Relaxed structures: Pmc21 ScAlN2(010) [wurtzite (10-10)] on Pnna BiNbO4(110)

4 cells of ScAlN2(010) on 1 of BiNbO4(110), with [001] along [001]; the film is strained by +0.9% and −2.3% in the plane and +0.6% along its normal. The learned potential PET-MAD placed the film on the substrate, for up to three pairs of terminations. DFT then relaxed up to 6 Å on each side of the interface, with the rest of the substrate held and the rest of the film rigid, and the same atoms of each slab alone.

The interface (32 Al, 16 Bi, 64 N, 16 Nb, 64 O and 32 Sc atoms), relaxed in r2SCAN+rVV10:
224
Lattice="4.9798 0 0 0 12.9813 0 0 0 57.6" pbc="T T F"
O 2.701 7.806 6.865
O 1.851 5.003 7.056
Nb 1.764 6.742 7.876
O 0.609 11.084 8.238
Bi 1.321 3.369 8.278
Bi 4.024 9.758 8.623
O 4.892 0.908 8.654
O 0.518 7.924 8.77
O 0.309 5.023 9.181
Nb 0.982 12.615 9.345
O 2.842 6.51 9.405
O 2.352 0.944 9.484
O 2.902 3.639 9.644
O 2.862 11.163 9.997
Nb 3.858 5.176 10.396
O 4.702 9.601 10.713
Bi 3.663 1.546 10.944
O 0.176 12.51 11.012
Bi 1.153 8.132 11.107
O 4.566 6.671 11.453
O 4.83 3.904 11.583
Nb 3.674 11.015 11.82
O 2.43 5.125 11.96
O 2.008 2.264 12.334
O 2.91 12.761 12.263
O 2.456 9.81 12.567
Nb 1.245 3.966 12.842
O 0.025 11.033 13.189
O 0.417 8.29 13.264
Bi 1.369 0.345 13.614
Bi 3.859 6.836 13.614
O 0.025 2.638 14.04
O 0.417 5.382 13.964
Nb 1.245 9.705 14.387
O 2.465 3.843 14.626
O 2.073 11.462 14.808
O 2.907 0.967 14.974
O 2.515 8.586 15.156
Nb 3.735 2.724 15.396
O 4.955 9.79 15.743
O 4.563 7.047 15.818
Bi 1.121 5.593 16.168
Bi 3.611 12.084 16.168
O 4.563 4.139 16.518
O 4.955 1.396 16.593
Nb 3.735 8.462 16.941
O 2.515 2.6 17.18
O 2.907 10.219 17.362
O 2.073 12.705 17.528
O 2.465 7.343 17.71
Nb 1.245 1.481 17.95
O 0.025 8.547 18.297
O 0.417 5.804 18.372
Bi 3.859 4.35 18.722
Bi 1.369 10.841 18.722
O 0.025 0.153 19.147
O 0.417 2.896 19.072
Nb 1.245 7.22 19.494
O 2.465 1.357 19.734
O 2.073 8.976 19.916
O 2.907 11.462 20.082
O 2.515 6.1 20.264
Nb 3.735 0.238 20.503
O 4.563 4.561 20.926
O 4.955 7.305 20.85
Bi 1.121 3.107 21.276
Bi 3.611 9.598 21.276
O 4.563 1.653 21.626
O 4.955 11.891 21.701
Nb 3.778 5.984 22.02
O 2.497 0.287 22.317
O 2.851 7.697 22.354
O 1.939 10.22 22.5
O 2.461 4.862 22.778
Nb 1.329 12.068 23.042
O 0.015 5.982 23.39
O 0.609 3.253 23.573
Bi 1.357 8.261 23.704
Bi 4.022 1.829 23.889
O 0.203 0.139 24.174
Nb 1.508 4.836 24.567
O 2.201 11.551 24.745
O 3.042 8.95 24.753
O 2.069 6.572 24.89
O 2.889 3.919 25.39
Nb 2.993 10.345 25.981
O 0.223 5.03 26.131
O 4.798 10.495 26.06
O 4.879 2.129 26.232
Bi 4.354 7.072 26.794
Nb 4.14 3.562 27.005
Bi 4.946 12.491 27.331
O 2.731 12.054 27.416
O 2.461 9.189 27.469
O 2.801 5.935 27.585
O 2.558 2.798 27.699
N 4.83 4.172 28.97
Sc 2.151 7.541 28.981
N 4.937 7.469 28.984
Sc 2.218 1.111 29.082
Sc 2.051 4.318 29.067
Sc 2.217 10.783 29.077
N 0.003 0.972 29.215
N 0.056 10.933 29.159
Al 4.445 5.874 30.023
Al 4.554 9.185 29.989
Al 4.494 2.619 30.114
N 2.588 5.925 30.244
N 2.688 9.126 30.215
N 2.611 2.681 30.297
N 2.654 12.441 30.291
Al 4.527 12.415 30.26
N 0.115 5.898 31.791
N 0.166 9.135 31.778
N 0.13 2.678 31.871
Al 2.009 2.671 32.034
Al 2.004 5.915 31.986
Al 2.047 9.139 31.96
N 0.158 12.392 31.987
Al 2.035 12.399 32.035
N 2.443 7.527 32.94
Sc 4.598 7.526 32.939
N 2.461 10.748 32.948
N 2.447 1.054 32.974
Sc 4.585 1.06 33.022
N 2.431 4.305 32.957
Sc 4.58 4.304 32.978
Sc 4.605 10.727 32.994
Sc 2.102 1.033 35.052
N 4.93 1.036 35.097
Sc 2.102 4.279 35.052
N 4.93 4.281 35.097
Sc 2.102 7.524 35.052
N 4.93 7.526 35.097
Sc 2.102 10.769 35.052
N 4.93 10.772 35.097
Al 4.512 2.654 36.046
Al 4.512 5.9 36.046
Al 4.512 9.145 36.046
Al 4.512 12.39 36.046
N 2.635 2.655 36.175
N 2.635 5.9 36.175
N 2.635 9.145 36.175
N 2.635 12.39 36.175
N 0.145 2.656 37.809
N 0.145 5.902 37.809
N 0.145 9.147 37.809
N 0.145 12.392 37.809
Al 2.024 2.655 37.938
Al 2.024 5.9 37.938
Al 2.024 9.145 37.938
Al 2.024 12.391 37.938
N 2.438 1.038 38.889
Sc 4.593 1.034 38.933
N 2.438 4.283 38.889
Sc 4.593 4.279 38.933
N 2.438 7.528 38.889
Sc 4.593 7.524 38.933
N 2.438 10.774 38.889
Sc 4.593 10.77 38.933
Sc 2.102 1.033 41.004
N 4.93 1.036 41.048
Sc 2.102 4.279 41.004
N 4.93 4.281 41.048
Sc 2.102 7.524 41.004
N 4.93 7.526 41.048
Sc 2.102 10.769 41.004
N 4.93 10.772 41.048
Al 4.512 2.654 41.998
Al 4.512 5.9 41.998
Al 4.512 9.145 41.998
Al 4.512 12.39 41.998
N 2.635 2.655 42.126
N 2.635 5.9 42.126
N 2.635 9.145 42.126
N 2.635 12.39 42.126
N 0.145 2.656 43.761
N 0.145 5.902 43.761
N 0.145 9.147 43.761
N 0.145 12.392 43.761
Al 2.024 2.655 43.89
Al 2.024 5.9 43.89
Al 2.024 9.145 43.89
Al 2.024 12.391 43.89
N 2.438 1.038 44.841
N 2.438 4.283 44.841
N 2.438 7.528 44.841
N 2.438 10.774 44.841
Sc 4.593 1.034 44.885
Sc 4.593 4.279 44.885
Sc 4.593 7.524 44.885
Sc 4.593 10.77 44.885
Sc 2.102 1.039 46.949
Sc 2.102 4.284 46.949
Sc 2.102 7.529 46.949
Sc 2.102 10.775 46.949
N 4.933 1.039 46.993
N 4.933 4.284 46.993
N 4.933 7.529 46.993
N 4.933 10.775 46.993
Al 4.508 2.661 47.922
Al 4.508 5.907 47.922
Al 4.508 9.152 47.922
Al 4.508 12.397 47.922
N 2.639 2.661 48.052
N 2.639 5.906 48.052
N 2.639 9.151 48.052
N 2.639 12.397 48.052
N 0.159 2.659 49.703
N 0.159 5.905 49.703
N 0.159 9.15 49.703
N 0.159 12.395 49.703
Al 2.078 2.659 49.861
Al 2.078 5.904 49.861
Al 2.078 9.15 49.861
Al 2.078 12.395 49.861
N 2.529 1.036 50.722
Sc 4.561 1.037 50.743
N 2.529 4.281 50.722
Sc 4.561 4.283 50.743
N 2.529 7.526 50.722
Sc 4.561 7.528 50.743
N 2.529 10.771 50.722
Sc 4.561 10.773 50.743

The strained slab of Pmc21 ScAlN2(010) [wurtzite (10-10)] alone (32 Al, 64 N and 32 Sc atoms), relaxed in r2SCAN+rVV10:
128
Lattice="4.9798 0 0 0 12.9813 0 0 0 34.56" pbc="T T F"
N 0.039 1.046 6.531
Sc 2.07 1.046 6.486
N 0.039 4.292 6.531
Sc 2.07 4.292 6.486
N 0.039 7.537 6.531
Sc 2.07 7.537 6.486
N 0.039 10.782 6.531
Sc 2.07 10.782 6.486
Al 4.553 2.669 7.389
Al 4.553 5.914 7.389
Al 4.553 9.16 7.389
Al 4.553 12.405 7.389
N 2.628 2.669 7.536
N 2.628 5.914 7.536
N 2.628 9.16 7.536
N 2.628 12.405 7.536
N 0.132 2.669 9.196
N 0.132 5.914 9.196
N 0.131 9.16 9.196
N 0.131 12.405 9.196
Al 2.004 2.669 9.323
Al 2.004 5.914 9.323
Al 2.004 9.159 9.323
Al 2.004 12.405 9.323
N 2.436 1.046 10.252
Sc 4.584 1.046 10.298
N 2.436 4.292 10.252
Sc 4.584 4.291 10.298
N 2.436 7.537 10.252
Sc 4.584 7.537 10.298
N 2.436 10.782 10.252
Sc 4.584 10.782 10.298
Sc 2.095 1.034 12.364
N 4.923 1.036 12.408
Sc 2.095 4.279 12.364
N 4.923 4.282 12.408
Sc 2.095 7.524 12.364
N 4.923 7.527 12.408
Sc 2.095 10.77 12.364
N 4.923 10.772 12.408
Al 4.505 2.655 13.358
Al 4.505 5.9 13.358
Al 4.505 9.145 13.358
Al 4.505 12.391 13.358
N 2.628 2.655 13.486
N 2.628 5.9 13.486
N 2.628 9.146 13.486
N 2.628 12.391 13.486
N 0.138 2.657 15.121
N 0.138 5.902 15.121
N 0.138 9.147 15.121
N 0.138 12.393 15.121
Al 2.017 2.655 15.25
Al 2.017 5.901 15.25
Al 2.017 9.146 15.25
Al 2.017 12.391 15.25
N 2.431 1.038 16.201
Sc 4.586 1.034 16.245
N 2.431 4.283 16.201
Sc 4.586 4.279 16.245
N 2.431 7.529 16.201
Sc 4.586 7.525 16.245
N 2.431 10.774 16.201
Sc 4.586 10.77 16.245
Sc 2.095 1.034 18.315
Sc 2.095 4.279 18.315
Sc 2.095 7.524 18.315
Sc 2.095 10.77 18.315
N 4.923 1.036 18.36
N 4.923 4.282 18.36
N 4.923 7.527 18.36
N 4.923 10.772 18.36
Al 4.505 2.655 19.31
Al 4.505 5.9 19.31
Al 4.505 9.145 19.31
Al 4.505 12.391 19.31
N 2.628 2.655 19.438
N 2.628 5.9 19.438
N 2.628 9.146 19.438
N 2.628 12.391 19.438
N 0.138 2.657 21.073
N 0.138 5.902 21.073
N 0.138 9.147 21.073
N 0.138 12.393 21.073
Al 2.017 2.655 21.202
Al 2.017 5.901 21.202
Al 2.017 9.146 21.202
Al 2.017 12.391 21.202
N 2.431 1.038 22.152
Sc 4.586 1.034 22.197
N 2.431 4.283 22.152
Sc 4.586 4.279 22.197
N 2.431 7.529 22.152
Sc 4.586 7.525 22.197
N 2.431 10.774 22.152
Sc 4.586 10.77 22.197
Sc 2.095 1.039 24.26
N 4.925 1.039 24.305
Sc 2.095 4.284 24.26
N 4.925 4.284 24.305
Sc 2.095 7.53 24.26
N 4.925 7.53 24.305
Sc 2.095 10.775 24.26
N 4.925 10.775 24.305
Al 4.501 2.662 25.233
Al 4.501 5.907 25.233
Al 4.501 9.152 25.233
Al 4.501 12.398 25.233
N 2.631 2.661 25.363
N 2.631 5.906 25.363
N 2.631 9.152 25.363
N 2.631 12.397 25.363
N 0.151 2.66 27.014
N 0.151 5.905 27.014
N 0.151 9.15 27.014
N 0.151 12.396 27.014
Al 2.071 2.659 27.173
Al 2.071 5.905 27.173
Al 2.071 9.15 27.173
Al 2.071 12.395 27.173
N 2.521 1.036 28.034
N 2.521 4.281 28.034
N 2.521 7.527 28.034
N 2.521 10.772 28.034
Sc 4.553 1.038 28.054
Sc 4.553 4.283 28.054
Sc 4.553 7.528 28.054
Sc 4.553 10.774 28.054

The interface (32 Al, 16 Bi, 64 N, 16 Nb, 64 O and 32 Sc atoms), relaxed in r2SCAN+rVV10:
224
Lattice="4.9798 0 0 0 12.9813 0 0 0 60.48" pbc="T T F"
O 4.951 7.452 7.895
O 1.916 5.184 8.443
O 2.35 8.291 9.001
Nb 1.134 6.873 9.071
Bi 4.007 9.493 9.466
O 0.567 11.622 9.491
Bi 1.238 3.616 9.573
O 0.025 5.24 10.248
O 0.046 7.923 10.484
O 2.156 0.644 10.777
O 2.816 3.592 10.974
O 2.376 6.385 10.974
Nb 1.3 11.936 11.052
O 2.79 10.632 11.172
Nb 3.675 5.336 11.668
O 0.215 10.104 11.964
Bi 3.459 1.558 12.171
O 4.88 12.608 12.195
Bi 1.176 8.18 12.365
O 0.019 3.952 12.767
O 4.531 6.694 12.778
Nb 3.807 10.958 13.097
O 2.64 12.563 13.326
O 2.587 5.03 13.393
O 2.02 2.169 13.69
O 2.587 9.771 13.882
Nb 1.245 3.966 14.147
O 0.025 11.033 14.495
O 0.417 8.29 14.57
Bi 1.369 0.345 14.92
Bi 3.859 6.836 14.92
O 0.025 2.638 15.345
O 0.417 5.382 15.27
Nb 1.245 9.705 15.692
O 2.465 3.843 15.932
O 2.073 11.462 16.114
O 2.907 0.967 16.28
O 2.515 8.586 16.462
Nb 3.735 2.724 16.701
O 4.955 9.79 17.048
O 4.563 7.047 17.124
Bi 1.121 5.593 17.474
Bi 3.611 12.084 17.474
O 4.563 4.139 17.824
O 4.955 1.396 17.899
Nb 3.735 8.462 18.246
O 2.515 2.6 18.486
O 2.907 10.219 18.668
O 2.073 12.705 18.834
O 2.465 7.343 19.016
Nb 1.245 1.481 19.255
O 0.025 8.547 19.602
O 0.417 5.804 19.678
Bi 3.859 4.35 20.028
Bi 1.369 10.841 20.028
O 0.417 2.896 20.378
O 0.025 0.153 20.453
Nb 1.245 7.22 20.8
O 2.465 1.357 21.039
O 2.073 8.976 21.222
O 2.907 11.462 21.388
O 2.515 6.1 21.57
Nb 3.735 0.238 21.809
O 4.563 4.561 22.232
O 4.955 7.305 22.156
Bi 1.121 3.107 22.582
Bi 3.611 9.598 22.582
O 4.563 1.653 22.932
O 4.955 11.891 23.007
Nb 3.77 6.026 23.329
O 2.478 0.163 23.571
O 2.931 7.756 23.824
O 2.145 10.247 24.028
O 2.514 4.89 24.194
Nb 1.22 12.056 24.408
O 0.42 3.347 24.701
O 0.07 6.142 24.654
Bi 3.86 1.793 25.139
Bi 1.446 8.493 25.245
O 0.289 0.329 25.422
Nb 1.242 4.752 25.766
O 0.23 10.652 25.837
O 2.619 12.153 26.128
O 2.084 6.494 26.41
O 2.828 9.205 26.736
O 2.209 3.634 26.853
Nb 3.663 10.901 26.905
O 4.703 4.913 26.986
O 4.725 2.285 27.14
Bi 3.787 6.702 27.648
Nb 3.696 3.344 28.207
O 3.851 11.304 28.704
O 3.062 5.35 28.968
O 2.938 1.715 29.11
Bi 1.073 0.644 29.322
O 4.636 3.497 29.73
Sc 3.816 11.695 30.856
N 1.052 11.866 30.944
Sc 3.887 5.168 30.981
N 0.932 8.488 31.025
Sc 3.854 8.458 30.976
Sc 3.77 2.031 31.083
N 0.987 1.803 31.194
N 0.902 5.261 31.281
Al 1.421 10.087 31.865
Al 1.383 3.658 32.027
Al 1.408 6.883 31.973
N 3.331 10.132 32.012
N 3.369 0.271 32.122
N 3.322 6.906 32.085
Al 1.49 0.276 32.17
N 3.252 3.586 32.195
N 0.834 10.132 33.655
N 0.8 3.572 33.81
N 0.834 6.898 33.796
Al 3.934 10.108 33.824
N 0.839 0.32 33.863
Al 3.945 0.328 33.911
Al 3.912 3.604 33.93
Al 3.931 6.873 33.861
N 3.499 1.952 34.846
N 3.496 5.25 34.835
N 3.505 8.513 34.806
N 3.503 11.688 34.829
Sc 1.361 1.977 34.914
Sc 1.341 5.246 34.864
Sc 1.351 8.515 34.852
Sc 1.367 11.668 34.901
Sc 3.842 1.986 36.942
Sc 3.842 5.231 36.942
Sc 3.842 8.476 36.942
Sc 3.842 11.722 36.942
N 1.014 1.988 36.987
N 1.014 5.234 36.987
N 1.014 8.479 36.987
N 1.014 11.724 36.987
Al 1.431 0.361 37.937
Al 1.431 3.607 37.937
Al 1.431 6.852 37.937
Al 1.431 10.097 37.937
N 3.308 0.362 38.065
N 3.308 3.607 38.065
N 3.308 6.852 38.065
N 3.308 10.098 38.065
N 0.819 0.363 39.699
N 0.819 3.609 39.699
N 0.819 6.854 39.699
N 0.819 10.099 39.699
Al 3.92 0.362 39.829
Al 3.92 3.607 39.829
Al 3.92 6.853 39.829
Al 3.92 10.098 39.829
Sc 1.35 1.986 40.824
N 3.506 1.99 40.779
Sc 1.35 5.231 40.824
N 3.506 5.235 40.779
Sc 1.35 8.477 40.824
N 3.506 8.481 40.779
Sc 1.35 11.722 40.824
N 3.506 11.726 40.779
N 1.014 1.988 42.939
Sc 3.842 1.986 42.894
N 1.014 5.234 42.939
Sc 3.842 5.231 42.894
N 1.014 8.479 42.939
Sc 3.842 8.476 42.894
N 1.014 11.724 42.939
Sc 3.842 11.722 42.894
Al 1.431 0.361 43.888
Al 1.431 3.607 43.888
Al 1.431 6.852 43.888
Al 1.431 10.097 43.888
N 3.308 0.362 44.017
N 3.308 3.607 44.017
N 3.308 6.852 44.017
N 3.308 10.098 44.017
N 0.819 0.363 45.651
N 0.819 3.609 45.651
N 0.819 6.854 45.651
N 0.819 10.099 45.651
Al 3.92 0.362 45.78
Al 3.92 3.607 45.78
Al 3.92 6.853 45.78
Al 3.92 10.098 45.78
N 3.506 1.99 46.731
N 3.506 5.235 46.731
N 3.506 8.481 46.731
N 3.506 11.726 46.731
Sc 1.35 1.986 46.775
Sc 1.35 5.231 46.775
Sc 1.35 8.477 46.775
Sc 1.35 11.722 46.775
Sc 3.842 1.991 48.839
Sc 3.842 5.236 48.839
Sc 3.842 8.482 48.839
Sc 3.842 11.727 48.839
N 1.011 1.991 48.883
N 1.011 5.237 48.883
N 1.011 8.482 48.883
N 1.011 11.727 48.883
Al 1.436 0.368 49.812
Al 1.436 3.614 49.812
Al 1.436 6.859 49.812
Al 1.436 10.104 49.812
N 3.305 0.368 49.942
N 3.305 3.613 49.942
N 3.305 6.858 49.942
N 3.305 10.104 49.942
N 0.805 0.366 51.593
N 0.805 3.612 51.593
N 0.805 6.857 51.593
N 0.805 10.102 51.593
Al 3.866 0.366 51.751
Al 3.866 3.611 51.751
Al 3.866 6.857 51.751
Al 3.866 10.102 51.751
Sc 1.383 1.99 52.633
N 3.415 1.988 52.612
Sc 1.383 5.235 52.633
N 3.415 5.233 52.612
Sc 1.383 8.48 52.633
N 3.415 8.479 52.612
Sc 1.383 11.726 52.633
N 3.415 11.724 52.612
